Relaxed surfaces of Mg20Sb13 (P-1)

Miller indices refer to the conventional cell with roughly a = 9.1 Å, b = 9.1 Å, c = 25.8 Å, alpha = 86.5°, beta = 81.9°, gamma = 60.0°. A slab's termination, or an adsorbate's site, needn't be the most stable one. Unless it was free, the lattice is the bulk crystal's, which may come from another functional.

A (10-2) slab (80 Mg and 52 Sb atoms), relaxed in r2SCAN+rVV10 with the first 72 atoms held:
132
Lattice="9.1338 0 0 1.5493 31.9097 0 0 0 29.7235" pbc="T T F"
Sb 4.578 4.736 11.595
Sb 9.105 4.714 11.567
Mg 2.218 15.299 11.697
Mg 3.893 21.351 11.69
Sb 4.591 0.026 11.82
Sb 9.118 0.004 11.793
Mg 4.612 12.816 12.043
Mg 9.085 12.934 12.132
Mg 2.259 10.407 12.2
Mg 6.899 10.569 12.182
Mg 4.586 7.611 12.7
Mg 9.113 7.617 12.701
Sb 8.386 28.48 12.653
Sb 3.879 28.541 12.809
Sb 3.831 23.976 12.923
Sb 8.384 23.654 13.019
Mg 2.264 4.73 13.201
Mg 4.568 2.395 13.344
Mg 9.113 2.373 13.316
Mg 6.852 4.711 13.26
Sb 4.484 15.21 13.496
Sb 9.159 15.32 13.617
Sb 5.184 19.899 13.677
Sb 4.591 10.508 13.796
Mg 8.403 31.395 13.815
Sb 9.131 10.578 13.875
Mg 3.828 31.381 13.88
Mg 1.504 28.417 14.338
Mg 8.063 20.85 14.37
Mg 8.412 26.135 14.447
Mg 6.203 28.501 14.42
Mg 3.852 26.263 14.631
Sb 2.274 7.124 14.71
Mg 9.041 18.084 14.746
Mg 6.081 23.785 14.718
Sb 6.861 7.087 14.767
Sb 2.264 2.395 14.957
Sb 6.85 2.357 15.013
Mg 4.593 17.606 15.006
Mg 1.632 23.307 14.977
Mg 6.822 15.128 15.092
Mg 4.47 12.89 15.303
Mg 2.261 15.256 15.277
Mg 9.17 12.974 15.386
Mg 2.611 20.541 15.354
Mg 6.845 10.01 15.844
Sb 1.543 30.813 15.849
Mg 2.271 9.996 15.909
Sb 6.083 30.883 15.927
Sb 5.49 21.492 16.047
Sb 1.515 26.071 16.107
Sb 6.19 26.181 16.227
Mg 4.557 7.086 16.38
Mg 9.145 7.108 16.407
Mg 2.273 4.77 16.464
Mg 6.861 4.752 16.522
Sb 2.29 17.737 16.705
Sb 6.843 17.415 16.801
Sb 6.794 12.85 16.914
Mg 4.539 1.87 17.024
Mg 9.145 1.864 17.022
Sb 2.288 12.911 17.07
Mg 3.775 30.822 17.542
Mg 8.415 30.984 17.523
Mg 1.589 28.457 17.592
Mg 6.062 28.575 17.681
Sb 4.533 9.455 17.903
Sb 9.14 9.477 17.931
Mg 6.781 20.04 18.033
Mg 8.455 26.092 18.026
Sb 4.546 4.745 18.129
Sb 9.154 4.767 18.156
Sb 9.22 10.474 6.943
Sb 4.67 10.522 7.009
Sb 9.313 15.681 7.512
Sb 2.301 2.681 8.201
Sb 6.836 2.702 8.171
Mg 9.356 12.954 8.299
Mg 4.629 13.009 8.393
Mg 2.842 15.294 8.372
Mg 2.36 10.58 8.479
Mg 6.967 10.738 8.483
Mg 4.676 8.738 9.105
Mg 9.175 8.7 9.054
Sb 1.71 26.555 9.346
Sb 5.953 26.571 9.277
Mg 9.129 2.69 9.601
Mg 4.576 2.687 9.657
Mg 2.286 5.062 9.844
Mg 6.842 5.066 9.844
Sb 1.241 17.213 9.872
Mg 8.222 15.446 10.087
Mg 6.854 0.806 10.29
Mg 8.387 26.812 10.321
Mg 2.285 0.832 10.36
Sb 6.887 12.93 10.393
Sb 2.341 8.005 10.518
Sb 2.26 12.685 10.501
Sb 6.928 8.078 10.623
Mg 3.856 26.358 11.022
Mg 1.633 28.915 11.038
Mg 6.052 28.917 10.996
Mg 6.294 24.633 11.372
Mg 1.375 24.703 11.502
Mg 9.285 16.717 18.211
Mg 4.396 16.788 18.341
Mg 4.623 12.549 18.712
Mg 9.042 12.538 18.671
Mg 6.82 15.036 18.703
Sb 2.267 1.458 19.095
Sb 6.856 1.476 19.174
Mg 6.837 8.759 19.37
Mg 2.288 14.62 19.363
Sb 3.806 28.54 19.396
Sb 8.409 28.578 19.392
Mg 2.274 8.799 19.453
Mg 6.843 4.597 19.848
Mg 2.286 4.586 19.87
Mg 4.547 6.918 20.009
Mg 9.135 6.924 20.059
Sb 4.712 14.877 20.446
Sb 8.976 14.881 20.377
Mg 4.538 1.06 20.645
Mg 9.153 1.092 20.688
Mg 6.09 29.049 20.982
Mg 1.558 29.072 20.995
Mg 3.82 31.066 21.07
Mg 8.4 31.173 21.321
Sb 2.289 6.873 21.543
Sb 6.826 6.887 21.506
Sb 6.049 31.13 22.749
Sb 1.606 31.147 22.773

A (10-2) slab (120 Mg and 78 Sb atoms), relaxed in r2SCAN+rVV10 with the first 72 atoms held:
198
Lattice="9.1338 0 0 1.5493 31.9097 0 0 0 36.0599" pbc="T T F"
Mg 9.041 18.084 14.746
Mg 6.081 23.785 14.718
Sb 6.861 7.087 14.767
Sb 2.264 2.395 14.957
Sb 6.85 2.357 15.013
Mg 4.593 17.606 15.006
Mg 1.632 23.307 14.977
Mg 6.822 15.128 15.092
Mg 4.47 12.89 15.303
Mg 2.261 15.256 15.277
Mg 9.17 12.974 15.386
Mg 2.611 20.541 15.354
Mg 6.845 10.01 15.844
Sb 1.543 30.813 15.849
Mg 2.271 9.996 15.909
Sb 6.083 30.883 15.927
Sb 5.49 21.492 16.047
Sb 1.515 26.071 16.107
Sb 6.19 26.181 16.227
Mg 4.557 7.086 16.38
Mg 9.145 7.108 16.407
Mg 2.273 4.77 16.464
Mg 6.861 4.752 16.522
Sb 2.29 17.737 16.705
Sb 6.843 17.415 16.801
Sb 6.794 12.85 16.914
Mg 4.539 1.87 17.024
Mg 9.145 1.864 17.022
Sb 2.288 12.911 17.07
Mg 3.775 30.822 17.542
Mg 8.415 30.984 17.523
Mg 1.589 28.457 17.592
Mg 6.062 28.575 17.681
Sb 4.533 9.455 17.903
Sb 9.14 9.477 17.931
Mg 6.781 20.04 18.033
Mg 8.455 26.092 18.026
Sb 4.546 4.745 18.129
Sb 9.154 4.767 18.156
Mg 9.174 17.557 18.379
Mg 6.821 15.148 18.537
Mg 2.328 15.31 18.518
Mg 4.513 17.675 18.468
Sb 2.265 1.311 18.99
Mg 4.542 12.358 19.037
Mg 9.148 12.352 19.036
Sb 6.892 1.372 19.145
Sb 8.393 28.716 19.259
Sb 3.812 28.395 19.355
Mg 6.826 9.47 19.537
Mg 2.28 9.452 19.596
Mg 4.542 7.114 19.653
Mg 9.13 7.136 19.68
Sb 9.046 19.951 19.833
Sb 4.588 20.061 19.953
Sb 9.746 24.64 20.013
Sb 9.153 15.249 20.133
Mg 2.282 4.226 20.151
Mg 6.841 4.212 20.216
Sb 4.559 15.318 20.211
Mg 4.517 1.248 20.674
Mg 3.491 25.59 20.706
Mg 0.083 1.332 20.757
Mg 3.841 30.876 20.783
Sb 6.837 11.865 21.047
Mg 8.414 31.003 20.967
Sb 2.289 11.827 21.103
Mg 4.47 22.825 21.082
Mg 1.509 28.526 21.054
Sb 6.826 7.136 21.293
Mg 9.156 22.346 21.342
Mg 6.195 28.048 21.314
Sb 9.285 10.632 6.912
Sb 4.711 10.645 6.951
Sb 9.24 15.835 7.695
Sb 6.861 3.021 8.142
Sb 2.332 2.979 8.159
Mg 4.656 13.187 8.328
Mg 2.88 15.453 8.284
Mg 2.425 10.711 8.44
Mg 7.005 10.899 8.391
Mg 9.419 13.086 8.351
Mg 4.736 8.804 8.99
Mg 9.219 8.805 8.976
Sb 6.024 26.867 9.236
Sb 1.767 26.809 9.333
Mg 4.603 2.915 9.644
Mg 9.159 2.947 9.573
Sb 1.364 17.344 9.93
Mg 6.889 0.936 10.043
Mg 2.323 5.189 9.981
Mg 6.873 5.199 10.002
Mg 2.304 0.957 10.119
Mg 8.449 27.225 10.239
Sb 2.393 8.068 10.444
Sb 6.95 12.967 10.407
Mg 8.399 15.493 10.364
Sb 6.975 8.092 10.534
Sb 2.302 12.721 10.525
Mg 3.932 26.718 10.982
Mg 1.716 29.065 11.143
Mg 6.055 29.089 11.11
Mg 6.459 24.89 11.262
Sb 0.014 0.044 11.491
Sb 4.614 0.072 11.496
Mg 1.369 24.977 11.474
Mg 2.35 15.385 11.633
Sb 4.596 4.789 11.801
Sb 9.152 4.771 11.776
Mg 6.917 10.522 12.037
Mg 4.664 12.84 12.01
Mg 2.278 10.379 12.144
Mg 9.165 12.799 12.153
Mg 4.635 7.682 12.598
Sb 3.974 24.328 12.636
Mg 9.139 7.637 12.656
Mg 3.278 21.698 12.818
Sb 8.424 28.587 12.772
Sb 8.437 23.589 12.891
Sb 3.9 28.715 13.048
Mg 9.127 2.295 13.241
Mg 4.575 2.304 13.27
Mg 6.878 4.709 13.379
Mg 2.296 4.777 13.351
Sb 4.501 15.214 13.552
Sb 9.141 15.323 13.575
Sb 5.259 19.928 13.634
Mg 8.439 31.443 13.65
Sb 4.62 10.497 13.774
Sb 9.124 10.509 13.897
Mg 3.826 31.486 13.896
Mg 8.096 20.887 14.301
Mg 8.416 26.073 14.344
Mg 1.485 28.424 14.449
Mg 6.277 28.507 14.523
Mg 3.863 26.298 14.649
Sb 2.276 7.161 14.777
Sb 2.281 7.035 21.332
Mg 2.242 19.861 21.416
Mg 8.967 17.635 21.534
Mg 4.619 17.717 21.606
Mg 6.822 20.076 21.71
Mg 7.109 25.233 21.699
Mg 2.27 14.693 22.102
Sb 4.596 3.637 22.323
Mg 6.811 14.746 22.316
Sb 9.129 3.719 22.369
Sb 9.98 26.196 22.425
Sb 6.109 30.772 22.532
Sb 1.569 30.923 22.584
Mg 2.286 9.487 22.705
Mg 6.837 9.548 22.681
Mg 4.568 11.983 22.802
Mg 9.119 11.97 22.774
Sb 2.208 17.438 23.019
Sb 6.802 22.567 23.169
Mg 4.581 6.686 23.299
Mg 9.099 6.682 23.287
Sb 6.817 17.56 23.291
Mg 2.944 24.494 23.283
Sb 2.127 21.86 23.406
Mg 4.752 1.322 23.984
Mg 9.021 1.434 24.045
Mg 2.32 3.863 23.993
Mg 6.837 3.879 24.072
Mg 3.863 31.078 24.072
Sb 4.566 9.501 24.291
Sb 9.123 9.488 24.272
Sb 4.565 14.212 24.58
Sb 9.095 14.186 24.565
Mg 4.719 21.21 24.562
Mg 8.787 21.269 24.761
Mg 4.39 17.112 24.911
Mg 9.186 17.088 24.945
Mg 2.172 19.466 25.054
Sb 2.297 6.239 25.601
Sb 6.863 6.295 25.571
Sb 2.313 1.403 25.751
Sb 6.863 1.471 25.845
Mg 6.788 18.961 25.802
Mg 2.268 13.367 25.943
Mg 2.269 9.182 26.048
Mg 6.829 13.406 26.031
Mg 6.847 9.196 26.054
Mg 4.559 11.426 26.447
Mg 9.109 11.438 26.408
Sb 4.337 19.377 26.71
Sb 9.215 19.311 26.809
Mg 4.598 5.89 27.128
Mg 9.129 5.89 27.132
Mg 4.572 1.929 27.388
Mg 9.167 1.909 27.389
Mg 6.866 3.95 27.546
Mg 2.299 4.074 27.753
Sb 2.257 11.319 27.896
Sb 6.845 11.308 27.925
Sb 4.626 3.984 29.192
Sb 9.106 3.968 29.188

A (10-2) slab (120 Mg and 78 Sb atoms), relaxed in r2SCAN+rVV10 with the first 72 atoms held:
198
Lattice="9.1338 0 0 1.5493 31.9097 0 0 0 36.0599" pbc="T T F"
Mg 9.041 18.084 14.746
Mg 6.081 23.785 14.718
Sb 6.861 7.087 14.767
Sb 2.264 2.395 14.957
Sb 6.85 2.357 15.013
Mg 4.593 17.606 15.006
Mg 1.632 23.307 14.977
Mg 6.822 15.128 15.092
Mg 4.47 12.89 15.303
Mg 2.261 15.256 15.277
Mg 9.17 12.974 15.386
Mg 2.611 20.541 15.354
Mg 6.845 10.01 15.844
Sb 1.543 30.813 15.849
Mg 2.271 9.996 15.909
Sb 6.083 30.883 15.927
Sb 5.49 21.492 16.047
Sb 1.515 26.071 16.107
Sb 6.19 26.181 16.227
Mg 4.557 7.086 16.38
Mg 9.145 7.108 16.407
Mg 2.273 4.77 16.464
Mg 6.861 4.752 16.522
Sb 2.29 17.737 16.705
Sb 6.843 17.415 16.801
Sb 6.794 12.85 16.914
Mg 4.539 1.87 17.024
Mg 9.145 1.864 17.022
Sb 2.288 12.911 17.07
Mg 3.775 30.822 17.542
Mg 8.415 30.984 17.523
Mg 1.589 28.457 17.592
Mg 6.062 28.575 17.681
Sb 4.533 9.455 17.903
Sb 9.14 9.477 17.931
Mg 6.781 20.04 18.033
Mg 8.455 26.092 18.026
Sb 4.546 4.745 18.129
Sb 9.154 4.767 18.156
Mg 9.174 17.557 18.379
Mg 6.821 15.148 18.537
Mg 2.328 15.31 18.518
Mg 4.513 17.675 18.468
Sb 2.265 1.311 18.99
Mg 4.542 12.358 19.037
Mg 9.148 12.352 19.036
Sb 6.892 1.372 19.145
Sb 8.393 28.716 19.259
Sb 3.812 28.395 19.355
Mg 6.826 9.47 19.537
Mg 2.28 9.452 19.596
Mg 4.542 7.114 19.653
Mg 9.13 7.136 19.68
Sb 9.046 19.951 19.833
Sb 4.588 20.061 19.953
Sb 9.746 24.64 20.013
Sb 9.153 15.249 20.133
Mg 2.282 4.226 20.151
Mg 6.841 4.212 20.216
Sb 4.559 15.318 20.211
Mg 4.517 1.248 20.674
Mg 3.491 25.59 20.706
Mg 0.083 1.332 20.757
Mg 3.841 30.876 20.783
Sb 6.837 11.865 21.047
Mg 8.414 31.003 20.967
Sb 2.289 11.827 21.103
Mg 4.47 22.825 21.082
Mg 1.509 28.526 21.054
Sb 6.826 7.136 21.293
Mg 9.156 22.346 21.342
Mg 6.195 28.048 21.314
Sb 9.286 10.605 6.909
Sb 4.707 10.629 6.953
Sb 9.259 15.803 7.652
Sb 6.861 3.016 8.143
Sb 2.328 2.975 8.158
Mg 4.667 13.149 8.347
Mg 9.41 13.06 8.338
Mg 2.877 15.419 8.29
Mg 2.421 10.692 8.446
Mg 7.007 10.863 8.394
Mg 4.73 8.789 8.995
Mg 9.223 8.778 8.972
Sb 6.015 26.859 9.235
Sb 1.756 26.805 9.329
Mg 4.601 2.908 9.642
Mg 9.157 2.936 9.578
Sb 1.35 17.326 9.902
Mg 6.886 0.927 10.041
Mg 2.321 5.18 9.983
Mg 6.872 5.191 10.002
Mg 2.304 0.947 10.113
Mg 8.439 27.216 10.242
Mg 8.396 15.474 10.323
Sb 6.954 12.952 10.399
Sb 2.393 8.061 10.451
Sb 6.975 8.089 10.533
Sb 2.305 12.725 10.515
Mg 3.922 26.712 10.979
Mg 1.71 29.062 11.142
Mg 6.049 29.083 11.11
Mg 6.442 24.874 11.249
Sb 0.013 0.041 11.488
Sb 4.611 0.066 11.494
Mg 1.358 24.973 11.469
Mg 2.331 15.389 11.64
Sb 4.596 4.783 11.801
Sb 9.151 4.766 11.777
Mg 6.921 10.514 12.041
Mg 4.666 12.841 12.009
Mg 2.282 10.38 12.139
Mg 9.168 12.8 12.153
Mg 4.632 7.673 12.61
Sb 3.956 24.321 12.637
Mg 9.139 7.631 12.662
Mg 3.313 21.677 12.814
Sb 8.42 28.58 12.769
Sb 8.425 23.588 12.884
Sb 3.895 28.707 13.045
Mg 9.127 2.289 13.242
Mg 4.575 2.297 13.269
Mg 6.877 4.706 13.38
Mg 2.296 4.774 13.351
Sb 4.499 15.215 13.547
Sb 9.14 15.319 13.574
Sb 5.292 19.918 13.633
Mg 8.438 31.437 13.652
Sb 4.623 10.499 13.77
Sb 9.13 10.51 13.892
Mg 3.827 31.481 13.894
Mg 8.107 20.886 14.281
Mg 8.417 26.071 14.345
Mg 1.482 28.423 14.45
Mg 6.273 28.507 14.522
Mg 3.861 26.294 14.651
Sb 2.276 7.161 14.775
Sb 2.282 7.04 21.332
Mg 2.242 19.857 21.411
Mg 8.969 17.634 21.535
Mg 4.619 17.717 21.606
Mg 6.819 20.073 21.71
Mg 7.042 25.205 21.663
Mg 2.271 14.693 22.108
Sb 4.592 3.64 22.326
Mg 6.81 14.745 22.326
Sb 9.13 3.718 22.371
Sb 9.869 26.221 22.418
Sb 6.109 30.777 22.529
Sb 1.57 30.924 22.58
Mg 2.286 9.49 22.707
Mg 6.837 9.548 22.681
Mg 4.569 11.983 22.801
Mg 9.119 11.974 22.775
Sb 2.209 17.44 23.022
Sb 6.808 22.556 23.174
Mg 2.805 24.505 23.238
Mg 4.579 6.684 23.306
Mg 9.102 6.679 23.298
Sb 6.818 17.563 23.291
Sb 2.139 21.842 23.417
Mg 4.744 1.322 23.988
Mg 9.024 1.43 24.049
Mg 2.317 3.85 24.005
Mg 6.837 3.87 24.076
Mg 3.863 31.06 24.082
Sb 4.566 9.503 24.294
Sb 9.123 9.493 24.274
Sb 4.565 14.208 24.582
Sb 9.099 14.187 24.568
Mg 4.731 21.19 24.57
Mg 8.793 21.269 24.782
Mg 4.392 17.103 24.915
Mg 9.187 17.083 24.948
Mg 2.175 19.453 25.07
Sb 2.301 6.239 25.597
Sb 6.858 6.292 25.57
Sb 2.31 1.392 25.759
Sb 6.862 1.464 25.846
Mg 6.792 18.957 25.802
Mg 2.269 13.374 25.957
Mg 6.831 13.407 26.034
Mg 2.27 9.184 26.053
Mg 6.847 9.196 26.058
Mg 9.112 11.44 26.412
Mg 4.559 11.429 26.451
Sb 4.341 19.359 26.721
Sb 9.217 19.299 26.819
Mg 4.597 5.893 27.138
Mg 9.13 5.882 27.121
Mg 4.572 1.919 27.393
Mg 9.163 1.9 27.396
Mg 6.863 3.944 27.547
Mg 2.3 4.063 27.743
Sb 2.258 11.321 27.902
Sb 6.847 11.31 27.928
Sb 4.622 3.98 29.192
Sb 9.108 3.972 29.183
